Relaxed structures from a DFT study of the aqueous cleavage of the Si-N bond of Si(NHSiH3)2(OH)-NHSiH3 (a cluster model of silicon nitride) by HF with acetic acid; 3 further explicit waters, its parts already together

They can include metastable forms and fragments. Learned potentials proposed many of the starting structures.

The reactants' complex (2 C, 1 F, 24 H, 3 N, 6 O and 4 Si atoms, singlet), relaxed in B3LYP-D4 in a continuum of water:
40
pbc="F F F"
O -1.077 -0.808 -1.255
Si -0.716 -0.836 0.326
N -1.985 -1.422 1.286
Si -1.989 -2.866 2.259
N 0.733 -1.655 0.66
Si 1.673 -2.743 -0.32
N -0.498 0.911 0.81
Si -0.545 1.307 2.582
F 0.433 0.648 -2.615
C 4.298 0.746 0.055
C 2.927 0.994 -0.503
O 2.089 1.696 0.071
O 2.686 0.377 -1.636
O -2.382 2.438 -0.517
O -3.639 0.232 -1.709
O -0.471 3.101 -2.371
H -0.485 -0.242 -1.861
H -2.881 -0.933 1.233
H -3.325 -2.961 2.892
H -0.944 -2.804 3.31
H -1.741 -4.084 1.446
H 1.074 -1.568 1.622
H 1.437 -4.16 0.062
H 1.284 -2.561 -1.734
H 3.116 -2.459 -0.137
H 0.411 1.249 0.412
H 0.089 2.631 2.732
H -1.964 1.325 2.98
H 0.217 0.253 3.28
H 1.731 0.533 -1.999
H 4.299 -0.259 0.51
H 5.052 0.75 -0.744
H 4.541 1.486 0.826
H -0.114 2.186 -2.518
H -2.93 1.75 -0.961
H -1.241 1.496 0.318
H -2.779 -0.241 -1.677
H -3.836 0.337 -2.652
H -0.778 3.398 -3.241
H -1.769 2.759 -1.225

The products' complex (2 C, 1 F, 24 H, 3 N, 6 O and 4 Si atoms, singlet), relaxed in B3LYP-D4 in a continuum of water:
40
pbc="F F F"
O -0.541 -1.212 1.266
Si 1.082 -1.035 1.282
N 1.803 -1.36 -0.22
Si 2.872 -2.631 -0.71
N 1.533 0.479 1.918
Si 1.019 1.331 3.341
N -1.391 -1.493 -1.465
Si -1.386 -3.053 -2.382
F 1.611 -2.246 2.232
C 1.416 2.412 -1.198
C 0.225 1.58 -1.634
O 0.437 0.437 -2.137
O -0.934 2.077 -1.491
O -3.239 0.625 -1.05
O -1.551 3.173 0.886
O -2.308 0.705 1.666
H -1.164 -0.454 1.468
H 1.519 -0.722 -0.977
H 4.17 -2.577 0.013
H 2.291 -3.976 -0.465
H 3.121 -2.468 -2.162
H -2.736 0.717 2.535
H 2.134 1.475 4.313
H 0.536 2.696 3.012
H -0.075 0.552 3.963
H -0.704 -0.776 -1.843
H -0.006 -3.568 -2.311
H -2.35 -3.947 -1.711
H -1.791 -2.727 -3.762
H 2.334 0.894 1.438
H 1.187 2.958 -0.273
H 1.623 3.158 -1.984
H 2.311 1.791 -1.061
H -1.131 -1.597 -0.462
H -2.446 1.157 -1.307
H -3.159 0.575 -0.077
H -1.254 2.884 -0.017
H -0.751 3.504 1.323
H -2.299 -0.979 -1.451
H -2.009 1.639 1.493

An intermediate (2 C, 1 F, 24 H, 3 N, 6 O and 4 Si atoms, singlet), relaxed in B3LYP-D4 in a continuum of water:
40
pbc="F F F"
O 1.533 -0.499 -1.099
Si 0.187 0.449 -1.412
N -0.646 0.207 -2.908
Si -0.42 1.126 -4.354
N -0.342 1.536 -0.175
Si 0.238 3.14 0.089
N -0.986 -1.037 -0.531
Si -2.773 -0.933 -0.487
F 1.16 1.687 -2.097
C -1.127 0.883 3.646
C -0.032 0.18 2.902
O -0.198 -0.91 2.344
O 1.103 0.837 2.856
O 1.184 -3.18 -0.842
O 1.467 -3.064 1.86
O 2.864 -0.073 1.202
H 1.423 -1.48 -1.044
H -1.314 -0.556 -2.997
H -1.386 0.599 -5.354
H 0.943 1.004 -4.937
H -0.697 2.574 -4.17
H -1.03 1.231 0.508
H -0.074 4.078 -1.02
H 1.704 3.206 0.328
H -0.443 3.646 1.31
H -0.632 -1.091 0.437
H -3.305 -2.046 0.331
H -3.262 -1.037 -1.877
H -3.131 0.366 0.115
H 1.784 0.412 2.22
H -0.729 1.43 4.512
H -1.573 1.621 2.958
H -1.903 0.171 3.952
H -0.7 -1.929 -0.955
H 1.899 -3.701 -1.239
H 1.316 -3.246 0.139
H 1.03 -3.778 2.348
H 0.937 -2.259 2.057
H 2.411 -0.192 0.324
H 3.52 0.627 1.061

An intermediate (2 C, 1 F, 24 H, 3 N, 6 O and 4 Si atoms, singlet), relaxed in B3LYP-D4 in a continuum of water:
40
pbc="F F F"
O 0.46 1.431 -0.884
Si -0.827 1.064 0.135
N -0.58 -0.04 1.443
Si -0.055 0.362 3.038
N -1.172 -0.472 -1.126
Si -1.167 -0.117 -2.895
N -2.383 1.742 -0.208
Si -3.016 3.218 0.427
F -0.464 2.411 1.186
C 1.119 -3.663 1.884
C 1.299 -2.794 0.676
O 2.287 -1.934 0.767
O 0.557 -2.858 -0.311
O 1.594 3.826 0.004
O 2.496 -0.343 -1.245
O 1.639 -2.467 -2.856
H 0.938 2.263 -0.667
H -0.778 -1.026 1.295
H 1.276 1.022 3.063
H 0.056 -0.915 3.791
H -0.999 1.239 3.78
H -2.061 -0.915 -0.863
H 0.223 0.02 -3.354
H -1.944 1.118 -3.113
H -1.826 -1.256 -3.573
H -3.03 1.233 -0.805
H -2.216 4.413 0.052
H -4.376 3.385 -0.152
H -3.155 3.223 1.907
H -0.463 -1.199 -0.929
H 0.534 -4.556 1.631
H 0.567 -3.079 2.64
H 2.089 -3.939 2.318
H 1.231 -2.704 -1.995
H 2.479 3.735 0.39
H 0.981 3.646 0.74
H 2.344 -1.306 -0.048
H 2.259 -0.944 -1.986
H 2.338 -3.126 -2.99
H 1.748 0.302 -1.17
